Relaxed structures from a DFT study of these cases:
- tris(dimethylamino)silane adsorbed on amorphous SiO2 with 4.1 OH per nm²
- the reaction O-H* + SiH(NMe2)3 → O-SiH(NMe2)2* + HNMe2 (SiH(NMe2)3 = tris(dimethylamino)silane) on amorphous SiO2 with 4.1 OH per nm²
- the reaction O-H* + SiH(NMe2)3 → O-Si(NMe2)3* + H2 (SiH(NMe2)3 = tris(dimethylamino)silane) on amorphous SiO2 with 4.1 OH per nm²

They can include metastable forms and reference structures, such as a clean host or a free molecule. Learned potentials proposed many of the starting structures, and made any amorphous part.

A slab (C4H24N2O60Si30), relaxed in r2SCAN+rVV10 with the first 34 atoms held:
120
Lattice="12.0481 0 0 -0.1842 12.0409 0 0 0 32.5" pbc="T T F"
H 6.495 8.504 6
H 1.397 2.37 6.221
H 5.891 4.253 6.189
H 11.44 11.547 6.236
O 0.269 11.59 6.618
O 0.771 2.226 6.933
O 8.161 3.645 7.092
H 10.634 4.226 7.212
Si 6.606 3.958 7.436
Si 6.571 8.685 7.449
Si 0.771 0.764 7.654
O 7.192 10.182 7.744
H 2.94 4.14 7.884
Si 9.444 3.98 8.027
O 5.941 2.668 8.148
O 7.549 7.546 8.092
O 5.076 8.57 8.086
O 2.237 0.405 8.21
O 6.488 5.182 8.481
O 9.145 0.083 8.704
O 11.695 0.874 8.784
O 9.067 5.368 8.81
O 3.884 10.753 8.875
O 9.703 2.679 8.951
Si 7.654 6.183 8.968
Si 7.948 10.878 9.001
Si 3.326 0.06 9.347
Si 10.2 1.178 9.301
Si 4.285 9.267 9.312
O 8.806 9.659 9.647
O 2.968 8.441 9.835
O 6.863 11.426 10.101
O 5.329 9.28 10.562
O 2.308 11.819 10.685
Si 3.02 4.298 9.33
O 3.023 5.894 9.456
O 4.471 1.163 9.659
Si 5.363 2.513 9.665
O 4.39 3.748 9.99
O 1.814 3.596 10.157
O 7.313 6.424 10.531
Si 2.851 7.019 10.572
O 6.532 2.604 10.8
O 10.347 1.096 10.903
Si 9.198 9.469 11.216
O 1.409 6.779 11.274
O 11.737 3.278 11.54
O 10.675 10.007 11.516
O 4.136 7.028 11.577
O 9.042 3.181 11.747
Si 1.305 3.318 11.673
O 9 7.956 11.71
Si 7.105 11.482 11.702
Si 10.456 2.373 11.905
Si 4.961 8.4 11.912
Si 7.619 2.429 11.988
Si 7.654 7.079 11.963
Si 2.006 0.283 12.142
O 7.96 0.851 12.067
O 8.172 10.351 12.104
O 1.955 1.918 12.218
O 0.324 11.801 12.381
O 6.407 7.994 12.498
O 1.698 4.578 12.647
O 5.855 11.301 12.71
Si 1.173 6.128 12.75
Si 11.409 10.598 12.831
O 3.97 9.255 12.853
O 7.937 6.027 13.146
O 11.715 6.157 13.347
O 2.761 11.619 13.266
O 10.702 1.857 13.404
O 0.21 9.348 13.396
O 7.14 2.774 13.499
O 1.962 7.196 13.703
O 10.327 11.263 13.875
Si 3.362 10.272 13.958
Si 1.158 8.46 14.378
H 8.002 10.331 14.421
Si 5.955 11.248 14.357
Si 10.315 0.731 14.492
H 5.375 4.017 14.517
Si 8.284 6.379 14.711
O 9.711 7.163 14.734
Si 7.365 1.866 14.845
H 4.938 5.708 14.774
O 7.141 10.25 14.848
O 6.248 0.713 14.903
O 8.789 1.088 14.925
Si 11.21 6.577 14.866
O 2.282 9.497 14.889
O 4.572 10.678 14.936
H 3.714 4.441 14.968
C 4.773 4.684 15.131
H 7.033 8.199 15.199
O 7.134 7.261 15.416
O 0.153 7.754 15.432
O 8.567 5.02 15.536
H 7.905 4.323 15.701
O 11.309 0.782 15.763
O 11.279 5.308 15.863
H 10.401 4.913 15.992
O 7.134 2.865 16.085
H 11.407 1.608 16.24
N 5.131 4.586 16.537
H 4.608 6.553 17.052
Si 5.991 3.297 17.24
H 3.291 5.377 17.219
C 4.371 5.525 17.347
H 5.275 2.038 17.546
H 7.151 5.742 17.946
H 4.611 5.404 18.403
N 6.705 3.824 18.681
C 7.358 5.115 18.814
H 8.446 5.005 18.904
H 6.433 1.99 19.657
H 7 5.638 19.709
C 6.946 2.94 19.804
H 8.016 2.735 19.934
H 6.576 3.386 20.735

A slab (C6H29N3O60Si30), relaxed in r2SCAN+rVV10 with the first 34 atoms held:
128
Lattice="12.0481 0 0 -0.1842 12.0409 0 0 0 32.5" pbc="T T F"
H 6.495 8.504 6
H 1.397 2.37 6.221
H 5.891 4.253 6.189
H 11.44 11.547 6.236
O 0.269 11.59 6.618
O 0.771 2.226 6.933
O 8.161 3.645 7.092
H 10.634 4.226 7.212
Si 6.606 3.958 7.436
Si 6.571 8.685 7.449
Si 0.771 0.764 7.654
O 7.192 10.182 7.744
H 2.94 4.14 7.884
Si 9.444 3.98 8.027
O 5.941 2.668 8.148
O 7.549 7.546 8.092
O 5.076 8.57 8.086
O 2.237 0.405 8.21
O 6.488 5.182 8.481
O 9.145 0.083 8.704
O 11.695 0.874 8.784
O 9.067 5.368 8.81
O 3.884 10.753 8.875
O 9.703 2.679 8.951
Si 7.654 6.183 8.968
Si 7.948 10.878 9
Si 3.326 0.06 9.346
Si 10.2 1.178 9.301
Si 4.285 9.267 9.312
O 8.806 9.659 9.647
O 2.968 8.441 9.835
O 6.863 11.426 10.101
O 5.329 9.28 10.562
O 2.308 11.819 10.685
Si 3.02 4.297 9.329
O 3.023 5.893 9.454
O 4.47 1.163 9.658
Si 5.363 2.512 9.665
O 4.389 3.747 9.991
O 1.813 3.594 10.153
O 7.312 6.429 10.529
Si 2.851 7.018 10.57
O 6.53 2.599 10.801
O 10.342 1.096 10.904
Si 9.199 9.472 11.216
O 1.406 6.779 11.265
O 11.732 3.278 11.533
O 10.671 10.019 11.526
O 4.136 7.025 11.576
O 9.034 3.18 11.743
Si 1.3 3.318 11.668
O 9.002 7.959 11.71
Si 7.103 11.482 11.701
Si 10.45 2.377 11.903
Si 4.962 8.398 11.911
Si 7.611 2.429 11.996
Si 7.658 7.08 11.961
Si 2.005 0.284 12.142
O 7.951 0.85 12.081
O 8.171 10.352 12.104
O 1.953 1.92 12.216
O 0.323 11.804 12.391
O 6.407 7.989 12.5
O 1.694 4.58 12.639
Si 1.17 6.13 12.742
O 5.849 11.28 12.698
Si 11.393 10.615 12.846
O 3.966 9.25 12.851
O 7.948 6.018 13.132
O 11.713 6.152 13.343
O 2.763 11.621 13.266
O 10.698 1.871 13.404
O 0.182 9.362 13.427
O 7.128 2.785 13.499
H 4.403 4.021 13.581
O 1.952 7.207 13.692
O 10.309 11.293 13.882
Si 3.362 10.27 13.955
Si 5.962 11.229 14.343
Si 1.147 8.464 14.381
H 7.998 10.292 14.397
Si 10.301 0.762 14.506
C 4.694 4.502 14.523
H 5.752 4.749 14.453
H 4.132 5.444 14.606
Si 8.296 6.336 14.703
O 9.715 7.132 14.741
O 7.141 10.223 14.835
O 6.272 0.692 14.876
Si 7.341 1.893 14.857
Si 11.219 6.558 14.868
O 2.278 9.499 14.886
O 4.575 10.673 14.931
O 8.792 1.157 14.963
H 2.657 2.733 14.956
H 7.021 8.132 15.195
O 7.14 7.199 15.421
O 0.157 7.737 15.437
O 8.586 4.952 15.484
N 4.431 3.633 15.659
O 11.312 0.805 15.766
C 3.018 3.335 15.801
H 2.42 4.257 15.825
H 7.889 4.334 15.777
O 11.296 5.283 15.856
H 10.424 4.871 15.965
O 7.034 2.864 16.106
H 11.372 1.615 16.276
H 4.33 0.872 16.465
H 2.833 2.788 16.724
Si 5.6 3.361 16.865
H 4.27 5.75 17.242
C 4.533 0.884 17.533
N 6.096 4.797 17.632
H 5.619 6.84 17.588
H 5.253 0.081 17.746
N 5.03 2.183 17.95
C 5.16 5.884 17.858
H 3.603 0.643 18.062
H 7.851 5.858 18.104
H 7.986 4.097 18.227
C 7.32 4.944 18.396
H 4.845 5.936 18.91
C 5.211 2.281 19.384
H 7.119 5.006 19.475
H 5.529 3.286 19.661
H 5.961 1.568 19.752
H 4.27 2.067 19.905

A slab (C6H29N3O60Si30), relaxed in r2SCAN+rVV10 with the first 34 atoms held:
128
Lattice="12.0481 0 0 -0.1842 12.0409 0 0 0 32.5" pbc="T T F"
H 6.495 8.504 6
H 1.397 2.37 6.221
H 5.891 4.253 6.189
H 11.44 11.547 6.236
O 0.269 11.59 6.618
O 0.771 2.226 6.933
O 8.161 3.645 7.092
H 10.634 4.226 7.212
Si 6.606 3.958 7.436
Si 6.571 8.685 7.449
Si 0.771 0.764 7.654
O 7.192 10.182 7.744
H 2.94 4.14 7.884
Si 9.444 3.98 8.027
O 5.941 2.668 8.148
O 7.549 7.546 8.092
O 5.076 8.57 8.086
O 2.237 0.405 8.21
O 6.488 5.182 8.481
O 9.145 0.083 8.704
O 11.695 0.874 8.784
O 9.067 5.368 8.81
O 3.884 10.753 8.875
O 9.703 2.679 8.951
Si 7.654 6.183 8.968
Si 7.948 10.878 9
Si 3.326 0.06 9.346
Si 10.2 1.178 9.301
Si 4.285 9.267 9.312
O 8.806 9.659 9.647
O 2.968 8.441 9.835
O 6.863 11.426 10.101
O 5.329 9.28 10.562
O 2.308 11.819 10.685
Si 3.014 4.294 9.33
O 3.005 5.89 9.457
O 4.47 1.166 9.661
Si 5.366 2.517 9.672
O 4.387 3.752 9.989
O 1.812 3.581 10.155
O 7.315 6.417 10.534
Si 2.848 7.018 10.572
O 6.517 2.621 10.83
O 10.334 1.087 10.903
Si 9.204 9.471 11.213
O 1.408 6.781 11.281
O 11.729 3.266 11.538
O 10.689 9.985 11.511
O 4.138 7.022 11.571
Si 1.297 3.304 11.669
O 8.997 7.959 11.701
Si 7.105 11.482 11.7
O 9.036 3.175 11.757
Si 10.447 2.363 11.907
Si 4.958 8.398 11.907
Si 7.606 2.442 12.025
Si 7.653 7.083 11.962
Si 2.005 0.271 12.144
O 7.926 0.859 12.087
O 8.194 10.371 12.101
O 1.944 1.906 12.222
O 0.33 11.775 12.38
O 6.406 8.004 12.486
O 1.694 4.565 12.641
Si 1.172 6.115 12.75
O 5.844 11.259 12.687
O 3.953 9.241 12.848
Si 11.425 10.564 12.829
O 7.932 6.06 13.169
O 11.715 6.141 13.346
O 2.76 11.61 13.273
O 10.707 1.832 13.399
O 0.226 9.313 13.392
O 7.176 2.796 13.552
H 4.959 4.468 13.708
O 1.971 7.166 13.714
O 10.355 11.226 13.885
Si 3.359 10.257 13.959
H 3.788 2.383 14.271
Si 5.948 11.249 14.331
Si 1.166 8.431 14.386
Si 10.333 0.698 14.484
H 8.029 10.415 14.457
C 4.77 4.816 14.732
H 3.835 5.39 14.721
Si 8.249 6.515 14.719
O 9.712 7.237 14.682
O 6.238 0.719 14.839
Si 11.177 6.581 14.846
O 7.154 10.28 14.842
O 8.797 1.004 14.897
Si 7.402 1.841 14.869
O 2.285 9.478 14.897
O 4.578 10.663 14.929
H 5.573 5.497 15.009
H 7.074 8.436 15.102
C 3.628 2.767 15.286
H 2.646 3.258 15.303
O 7.13 7.496 15.337
O 0.158 7.718 15.435
N 4.677 3.701 15.66
O 8.359 5.212 15.659
O 11.328 0.782 15.755
O 11.134 5.299 15.829
H 3.608 1.916 15.967
H 10.219 5.011 16.005
H 11.422 1.63 16.194
O 7.226 2.649 16.239
H 7.603 5.085 16.319
Si 5.838 3.318 16.842
H 4.751 5.981 17.083
N 6.446 4.805 17.52
H 6.584 0.657 17.664
H 4.894 0.137 17.762
C 5.548 5.922 17.821
H 6.105 6.862 17.796
N 5.222 2.218 17.98
C 5.635 0.842 18.163
H 8.121 3.82 18.338
H 3.172 1.913 18.421
H 3.724 3.589 18.517
C 7.438 4.633 18.587
C 4.016 2.555 18.711
H 8.023 5.55 18.698
H 5.096 5.812 18.815
H 5.763 0.621 19.23
H 6.962 4.407 19.549
H 4.164 2.439 19.792
